Relaxed structures: amorphous Al57Si36Mg7 oxide

A learned potential made each cell by melting and quenching, and DFT then relaxed it at 0 K.

A cell of the glass, with its volume free (Al22Mg3O64Si14), relaxed in r2SCAN+rVV10:
103
Lattice="10.5423 0 0 0 10.5423 0 0 0 10.5423" pbc="T T T"
Si 6.422 1.344 0.305
Si 7.11 5.973 0.347
Al 1.724 5.2 0.606
O 2.288 9.704 0.627
O 0.866 3.583 0.675
O 5.612 5.564 0.882
O 6.406 2.801 1.11
Al 2.793 8.001 1.086
O 3.375 5.097 1.338
O 1.392 6.855 1.259
Al 4.945 3.909 1.449
O 10.417 9.574 1.36
O 7.125 0.485 1.496
O 3.795 2.452 1.59
O 8.106 6.267 1.604
Al 8.761 10.182 1.59
Si 1.272 10.186 1.855
O 9.017 3.731 2.005
O 9.357 1.304 2.083
Al 0.047 2.631 2.104
Al 7.87 2.275 2.198
O 1.495 1.221 2.257
Mg 10.425 7.706 2.386
O 3.926 7.965 2.438
Si 8.754 5.2 2.685
Mg 4.249 6.091 2.896
O 8.545 8.902 2.886
Al 3.133 1.737 3.078
O 1.508 9.156 3.106
O 5.184 4.289 3.175
O 10.049 5.945 3.266
O 3.819 0.235 3.452
Al 4.421 9.189 3.648
O 7.161 2.44 3.722
O 0.436 3.133 3.723
O 7.573 4.945 3.776
O 6.077 8.812 4.001
O 2.99 3.278 4.079
Si 6.385 3.75 4.207
Si 7.637 8.589 4.216
O 3.753 5.977 4.814
Al 1.638 8.986 4.828
Si 1.529 3.212 4.872
O 8.057 7.2 4.934
O 3.349 8.539 5.096
O 5.199 2.689 5.198
O 0.375 7.808 5.198
Al 4.162 4.24 5.317
Mg 0.01 5.842 5.251
O 8.28 9.582 5.445
O 6.043 4.804 5.523
O 1.922 1.836 5.705
O 1.392 4.549 5.75
Al 7.591 5.682 5.667
O 0.598 10.192 5.717
O 9.067 4.61 5.795
Si 3.853 7.165 5.949
Al 9.846 8.955 6.042
O 10.076 2.062 6.282
O 7.564 2.575 6.318
O 6.004 0.427 6.406
Si 6.043 2.016 6.466
Si 0.787 1.087 6.592
O 5.3 7.353 6.57
Si 9.002 3.209 6.663
Al 7.324 10.043 6.932
O 3.58 4.324 7.006
O 2.813 6.937 7.178
O 7.595 6.021 7.47
Al 1.886 4.861 7.613
O 0.4 5.995 7.57
O 9.654 8.375 7.679
O 8.694 0.264 7.758
O 5.512 2.591 7.855
Al 6.207 7.02 8.048
O 7.026 8.672 7.975
O 1.081 0.527 8.05
O 1.316 3.346 8.234
O 9.167 3.651 8.193
Al 4.741 4.028 8.275
Si 0.092 7.296 8.445
O 3.408 9.539 8.454
Al 8.637 5.213 8.68
Al 2.962 7.902 8.663
O 5.145 5.686 8.768
O 1.258 8.167 9.111
Al 8.272 8.301 9.193
Si 8.808 0.66 9.305
Al 2.155 10.36 9.254
O 2.412 5.416 9.478
O 9.43 6.79 9.467
O 7.432 1.467 9.623
Al 0.829 2.566 9.633
O 10.068 1.437 9.922
O 6.939 7.3 9.941
O 2.371 1.507 9.994
O 4.299 3.518 9.996
O 7.678 4.768 10.036
Al 4.102 5.76 10.238
O 3.746 7.494 10.228
O 8.615 9.758 10.184
O 4.933 0.93 10.374
Si 3.778 2.047 10.541

A cell of the glass, with its volume free (Al22Mg2O63Si14), relaxed in r2SCAN+rVV10:
101
Lattice="10.8274 0 0 0 10.8274 0 0 0 10.8274" pbc="T T T"
Si 8.722 6.479 0.008
O 7.437 7.644 0.14
O 9.008 10.161 0.54
O 4.82 7.826 0.691
O 0.747 0.167 0.935
Si 4.318 0.972 1.238
O 9.716 6.484 1.272
Al 7.756 9.272 1.278
O 3.612 10.261 1.306
O 3.015 1.892 1.513
O 5.534 4.254 1.48
O 6.124 9.781 1.538
O 1.709 4.132 1.568
Mg 1.215 6.421 1.841
Si 4.728 9.03 1.804
Al 1.817 10.102 1.938
O 1.516 8.409 2.151
O 5.293 1.213 2.51
Si 2.406 3.014 2.516
O 8.268 8.587 2.718
Al 9.467 5.671 2.831
O 8.306 4.446 2.963
Al 5.414 4.088 3.123
O 2.763 6.39 3.12
O 4.112 8.686 3.232
O 3.621 3.706 3.38
O 0.277 5.554 3.451
O 1.497 2.318 3.647
Al 2.481 8.042 3.594
O 1.93 10.552 3.635
Si 6.04 1.258 3.948
O 6.395 2.89 4.041
O 7.432 0.488 4.177
Al 3.411 5.294 4.224
O 9.182 6.79 4.206
Si 8.143 8.049 4.203
O 5.184 5.397 4.279
Al 7.971 3.7 4.447
Si 1.507 0.964 4.565
O 6.662 7.578 4.595
Al 10.818 6.438 4.961
O 1.28 7.75 5.048
O 0.001 0.846 5.154
O 5.076 0.879 5.158
O 9.09 2.788 5.329
O 8.802 9.043 5.298
Al 6.204 6.205 5.572
Al 7.997 10.5 5.593
O 7.402 4.821 5.7
O 2.683 5.261 5.784
O 2.474 1.073 5.885
Si 9.963 1.774 6.163
O 10.16 5.906 6.477
Al 1.817 8.211 6.663
Al 5.421 0.417 6.77
O 8.883 0.657 6.829
O 3.528 7.913 6.751
O 6.682 9.961 6.753
O 5.139 5.529 6.897
Al 8.536 5.587 6.936
O 7.397 6.955 7.034
Si 3.577 5.108 7.106
O 1.486 9.847 7.183
Si 2.493 0.254 7.29
Mg 6.081 3.767 7.309
O 10.756 2.381 7.393
O 3.775 3.534 7.523
O 4.056 10.416 7.562
O 5.834 1.809 7.74
Al 7.282 8.539 7.687
O 7.922 4.405 8.123
O 0.98 7.441 8.138
Al 4.178 8.692 8.146
O 8.902 9.092 8.256
O 2.851 5.722 8.418
Al 8.834 0.039 8.539
O 2.371 1.223 8.556
Al 2.906 2.834 8.864
Al 10.278 8.082 8.851
O 5.839 8.365 8.918
Al 10.755 2.318 9.117
Si 2.162 6.94 9.234
O 7.394 0.329 9.371
O 10.307 0.562 9.442
O 9.411 6.695 9.411
Al 6.178 1.489 9.46
O 3.15 8.182 9.452
O 1.299 3.329 9.583
Si 8.067 3.904 9.653
O 9.312 2.958 9.847
O 6.542 3.223 9.86
O 5.566 5.904 9.909
O 0.156 8.957 10.148
O 3.671 3.784 10.217
Si 5.841 7.401 10.336
O 4.917 1.196 10.611
O 1.692 6.159 10.607
Al 5.305 4.347 10.663
Al 2.068 4.415 10.725
O 7.99 5.052 10.782
Si 10.49 10.348 10.787

A cell of the glass, with its volume free (Al22Mg3O64Si14), relaxed in r2SCAN+rVV10:
103
Lattice="10.7355 0 0 0 10.7355 0 0 0 10.7355" pbc="T T T"
Si 9.926 6.152 0.18
O 9.153 9.979 0.203
Al 7.053 2.045 0.327
O 8.909 2.179 0.34
O 3.475 2.854 0.346
Al 4.723 4.149 0.467
Si 3.81 6.872 0.545
O 0.675 2.92 0.636
Al 1.982 1.911 0.821
Si 9.912 3.347 0.848
O 0.825 8.582 1.015
O 5.137 7.475 1.194
O 7.435 8.793 1.295
O 2.881 6.126 1.62
O 6.91 1.034 1.739
O 10.516 6.281 1.683
Si 6.079 8.456 2.059
Al 8.878 9.86 2.109
O 4.703 4.471 2.263
Si 0.212 7.744 2.273
O 10.055 0.407 2.431
O 2.175 1.14 2.356
O 9.656 3.65 2.401
O 5.287 9.826 2.477
O 7.034 3.574 2.699
O 4.832 1.963 2.877
O 9.655 8.453 2.898
Si 6.241 0.321 3.025
Al 3.256 5.251 3.058
Si 5.543 3.396 3.241
Al 0.734 0.537 3.297
Si 8.444 4.008 3.392
O 1.363 7.492 3.425
O 6.38 7.599 3.444
O 7.678 10.191 3.532
Al 3.2 1.888 3.615
O 2.479 3.705 3.608
O 8.465 5.549 3.771
O 1.492 10 4.307
Al 7.732 6.893 4.511
Si 2.051 8.463 4.529
O 3.666 8.52 4.491
O 1.055 1.733 4.625
O 8.529 2.998 4.649
O 3.837 5.957 4.583
O 5.928 0.547 4.677
O 5.248 3.663 4.792
Al 5.088 7.503 4.803
Al 1.27 3.459 4.937
O 3.438 1.014 5.11
Al 7.226 10.172 5.277
O 6.3 6.278 5.458
O 10.621 4.229 5.592
Al 4.169 4.636 5.739
O 5.933 8.94 5.678
Al 1.842 0.439 5.834
O 8.63 7.663 5.858
Al 4.594 10.585 5.927
Si 9.201 3.536 6.027
O 1.555 7.981 6.011
O 2.621 3.798 6.201
O 0.206 10.523 6.519
O 8.345 10.674 6.48
O 8.083 4.415 6.784
O 2.996 10.005 6.789
O 9.588 2.229 6.878
Al 6.663 5.374 6.921
Mg 10.685 8.608 7.005
Si 9.647 0.646 7.081
O 1.707 1.609 7.268
O 4.924 5.034 7.324
Al 2.673 8.3 7.424
O 5.577 10.731 7.382
O 10.115 6.385 7.535
Si 8.711 7.219 7.477
Mg 6.094 8.528 7.646
Si 2.213 3.071 7.66
O 4.354 7.72 7.715
O 7.222 6.713 7.923
O 2.333 6.374 7.971
Al 0.762 5.676 8.338
O 9.044 8.573 8.305
O 1.147 3.981 8.414
Al 4.011 6.147 8.436
Mg 1.293 0.131 8.538
O 3.607 2.809 8.495
O 1.337 8.881 8.604
O 10.071 0.567 8.685
Al 6.111 0.086 9.008
O 6.634 9.194 9.395
O 7.419 1.083 9.576
Si 3.69 1.812 9.774
O 0.527 6.476 9.949
O 4.897 0.847 9.992
O 2.266 0.997 10.04
Al 9.064 0.716 10.067
O 4.312 5.629 10.202
Al 1.364 8.069 10.192
Al 8.115 8.676 10.225
O 3.086 7.874 10.298
O 8.718 7.07 10.508
O 9.549 4.61 10.645
O 6.155 3.439 10.715

A cell of the glass, with its volume free (Al22Mg3O64Si14), relaxed in r2SCAN+rVV10:
103
Lattice="10.8892 0 0 0 10.8892 0 0 0 10.8892" pbc="T T T"
O 8.904 3.144 0.027
O 6.466 2.194 0.44
Al 10.303 7.783 0.4
O 6.651 7.532 0.547
O 4.895 0.378 0.614
Al 1.651 2.535 0.585
O 0.009 1.89 0.693
Si 7.49 8.96 0.708
Si 3.351 0.514 0.913
O 10.459 6.14 0.945
O 1.064 8.529 0.892
O 1.306 4.308 1.012
O 9.036 8.749 1.028
Al 6.375 5.923 1.349
Al 6.406 0.999 1.706
O 3.008 2.021 1.721
Al 9.462 2.59 1.656
O 6.821 10.007 1.805
O 2.67 10.396 1.933
Si 0.145 5.072 1.988
O 4.861 5.458 2.07
Si 1.695 9.174 2.25
O 8.129 1.664 2.459
O 10.117 3.898 2.549
O 7.576 5.545 2.531
O 2.534 7.992 2.957
O 5.559 1.458 3.152
O 0.833 5.889 3.208
O 0.513 9.676 3.194
Al 3.924 2.075 3.263
Si 4.614 5.142 3.636
O 7.164 7.856 3.61
Al 6.574 9.449 3.578
Si 2.037 6.747 3.837
O 9.944 0.844 3.908
Si 7.304 6.295 3.942
O 4.453 3.561 4.008
Si 8.352 1.108 4.053
O 4.922 9.606 4.122
O 3.245 5.784 4.175
O 7.558 10.645 4.296
O 3.297 0.95 4.42
O 5.822 5.765 4.52
Si 10.733 10.437 4.452
Mg 5.965 2.424 5.02
Si 4.21 10.682 5.045
O 7.922 2.121 5.239
O 8.213 5.862 5.184
O 1.496 7.305 5.278
O 9.882 9.393 5.304
O 0.935 0.273 5.412
O 5.275 0.576 6.054
O 3.147 9.816 6.102
O 0.42 4.38 6.351
Al 0.662 6.052 6.352
O 6.176 3.723 6.517
Al 7.448 5.045 6.517
Si 1.747 10.628 6.664
Al 2.522 8.038 6.778
O 6.292 8.861 6.796
O 4.218 7.15 6.854
Al 10.177 8.795 6.879
O 10.234 7.034 7.095
O 1.045 9.215 7.146
Al 5.971 10.482 7.318
Mg 8.043 2.372 7.354
O 8.689 4.274 7.419
Si 5.707 7.499 7.36
O 1.931 6.435 7.48
Al 10.361 3.905 7.7
O 6.779 6.313 7.67
O 2.004 0.831 7.758
O 7.319 0.417 8.121
Al 5.317 3.532 8.072
O 9.181 9.431 8.122
O 10.081 2.307 8.359
Al 3.356 6.183 8.425
O 4.429 4.903 8.537
O 4.357 2.139 8.603
O 2.985 8.373 8.602
Al 10.116 6.638 8.821
O 4.904 10.299 8.776
O 6.787 2.936 8.898
Al 2.705 1.822 8.962
O 10.862 5.029 9.073
O 5.438 7.716 9.074
Si 8.34 10.368 9.081
Si 4.31 8.952 9.435
Al 6.974 6.664 9.692
O 8.666 6.943 9.67
O 0.276 7.763 9.697
Mg 5.683 1.204 9.764
O 1.906 3.212 9.773
Al 9.911 1.929 10.036
O 9.169 0.395 10.074
O 2.495 6.229 10.061
O 7.278 9.603 10.091
Al 1.366 4.879 10.165
Al 2.004 7.975 10.259
O 2.442 0.919 10.515
Al 7.24 3.479 10.483
O 6.675 5.153 10.646
O 3.569 8.832 10.841

A cell of the glass, with its volume free (Al22Mg3O62Si13), relaxed in r2SCAN+rVV10:
100
Lattice="10.475 0 0 0 10.475 0 0 0 10.475" pbc="T T T"
O 4.951 3.843 0.152
O 9.603 6.102 0.432
O 2.262 6.721 0.506
O 0.563 0.169 0.615
O 4.993 1.283 0.613
O 5.948 8.689 0.568
O 2.167 2.246 0.69
Al 2.381 0.511 0.91
Si 1.663 3.682 1.022
O 3.385 9.183 1.197
O 7.588 1.913 1.279
Si 10.143 9.421 1.32
O 5.236 6.252 1.352
Al 9.01 3.057 1.691
Al 4.79 4.638 1.663
Si 8.677 5.97 1.73
Al 2.241 7.874 1.707
O 2.836 4.53 1.828
O 8.029 4.506 1.755
Si 6.031 7.566 1.768
O 0.312 3.886 1.904
O 7.626 7.198 1.858
Al 5.98 1.765 2.018
O 0.684 8.529 2.125
O 9.013 10.021 2.32
O 2.64 0.606 2.619
O 5.53 3.356 2.737
Mg 4.266 9.818 3.01
O 9.55 6.007 3.172
O 2.48 6.992 3.216
O 5.429 8.142 3.183
O 5.774 0.621 3.349
Si 2.686 5.428 3.252
O 9.409 2.807 3.537
O 4.238 5.221 3.608
Al 10.293 4.411 3.702
Si 9.116 9.755 3.918
Al 1.79 0.446 4.074
O 1.61 4.607 4.178
O 8.715 8.291 4.302
Si 5.3 3.78 4.384
O 0.098 10.387 4.391
Mg 5.079 6.775 4.566
O 8.284 0.496 4.669
O 3.054 9.829 4.682
Al 6.618 1.024 4.828
O 1.259 1.97 4.779
O 3.892 3.065 4.829
Al 9.879 1.678 4.884
O 6.148 5.104 4.91
Al 9.07 6.666 4.862
O 6.4 2.702 5.107
Al 2.262 3.282 5.326
O 9.728 5.043 5.359
O 7.669 6.642 6.111
Si 3.23 9.457 6.236
O 9.56 2.373 6.427
O 4.63 6.6 6.444
O 4.838 9.3 6.448
O 9.815 7.817 6.534
O 2.276 8.234 6.601
O 6.304 0.901 6.659
Al 9.196 4.027 6.706
Al 6.282 5.384 6.728
O 2.746 0.347 7.033
O 2.043 3.648 6.989
Al 6.381 2.725 7.096
O 5.09 3.922 7.1
O 7.521 4.081 7.109
Si 8.272 7.738 7.142
O 7.394 9.09 7.151
Si 6.013 9.929 7.378
Al 0.816 8.093 7.482
Al 3.53 3.82 7.841
Si 4.553 6.68 8.085
O 9.842 4.555 8.295
O 0.761 9.672 8.347
Si 1.972 0.427 8.434
O 6.065 6.213 8.357
O 3.426 5.486 8.534
O 0.763 6.783 8.637
O 8.456 7.314 8.68
O 0.808 1.54 8.777
O 3.775 2.37 8.811
O 3.969 7.931 8.918
O 5.702 9.952 8.938
O 6.429 2.342 9.029
Al 0.224 3.213 9.1
O 8.436 0.441 9.227
Al 9.658 6.129 9.205
Al 10.099 0.01 9.5
Al 2.063 5.987 9.519
O 2.924 0.002 9.679
Mg 7.519 9.027 9.805
Si 4.961 2.431 9.897
Al 7.884 1.894 9.979
O 1.395 4.315 9.969
Al 4.417 9.196 10.081
O 9.422 2.773 10.312
O 9.429 8.977 10.423

A cell of the glass, with its volume free (Al22Mg2O63Si14), relaxed in r2SCAN+rVV10:
101
Lattice="10.6794 0 0 0 10.6794 0 0 0 10.6794" pbc="T T T"
O 2.574 3.114 0.003
O 7.397 2.885 0.217
Al 4.087 3.856 0.369
O 6.714 6.843 0.634
O 2.677 0.469 0.829
Si 7.582 1.375 0.801
O 9.243 7.992 0.936
O 0.485 1.887 1.025
O 4.088 5.518 1.025
O 6.131 0.826 1.105
O 4.442 9.21 1.058
Al 2.444 2.102 1.513
O 4.301 2.821 1.835
O 0.015 10.03 1.791
Al 5.658 10.136 1.973
Al 10.214 1.035 2.234
Si 6.843 7.413 2.16
Si 9.914 8.643 2.22
O 6.963 9.028 2.213
O 8.428 1.259 2.275
O 1.938 3.25 2.744
Al 4.151 6.01 2.693
O 2.765 7.067 2.825
O 0.115 7.247 2.773
O 7.941 6.487 2.907
O 5.348 7.234 2.863
Mg 3.796 8.737 3.085
O 4.352 10.646 3.115
O 6.573 2.823 3.333
Si 5.011 3.076 3.299
O 10.264 4.5 3.548
Al 9.449 6.034 3.574
O 9.198 9.037 3.6
O 10.674 1.808 3.704
Si 0.656 3.29 3.734
O 4.64 4.648 3.744
Si 1.47 7.321 3.748
Al 7.477 1.473 3.956
O 1.605 8.848 4.234
O 4.354 2.232 4.547
O 6.279 0.288 4.568
Si 4.414 0.332 4.756
O 1.455 6.231 4.879
O 2.655 0.729 5.02
O 4.106 9.222 5.041
O 9.508 7.027 5.054
O 1.435 3.461 5.19
Si 9.28 8.734 5.247
O 8.475 1.56 5.383
Al 1.482 10.155 5.384
O 10.322 10.268 5.367
O 4.488 6.738 5.486
Al 4.831 5.073 5.556
Al 2.969 2.524 5.727
O 7.894 9.224 5.856
Al 1.806 4.998 6
Si 9.693 0.944 6.189
O 3.409 4.315 6.235
O 6.276 4.499 6.21
Si 4.271 8.125 6.251
Al 6.493 10.196 6.276
O 4.837 0.428 6.397
O 0.291 1.791 6.626
O 8.771 5.201 6.706
Al 9.872 6.497 6.814
O 10.102 8.272 6.822
O 5.647 8.627 7.025
O 1.467 10.154 7.196
Si 7.338 4.943 7.335
O 0.718 5.55 7.272
O 3.08 7.976 7.319
O 3.088 1.934 7.42
O 9.324 0.142 7.63
Al 1.557 1.193 7.704
Al 10.623 9.565 7.848
O 6.676 0.294 7.903
Al 4.853 0.965 8.11
O 6.827 6.237 8.177
O 7.496 3.729 8.422
Al 6.282 7.832 8.476
Al 8.033 10.488 8.859
Si 0.599 5.639 8.959
O 9.923 6.601 8.952
Al 2.987 7.711 9.046
O 7.735 8.694 9.112
O 5.358 2.261 9.166
O 0.936 1.235 9.29
O 4.268 10.517 9.315
O 1.953 6.351 9.43
O 4.749 7.375 9.407
O 10.36 9.256 9.507
Si 6.507 3.272 9.58
O 0.284 4.203 9.569
Al 9.218 7.968 9.891
O 5.479 4.486 10.082
O 2.383 9.009 10.116
Al 0.897 2.73 10.183
O 8.42 0.538 10.389
Al 5.332 6.196 10.578
Mg 0.857 10.404 10.629
Si 3.552 10.041 10.656
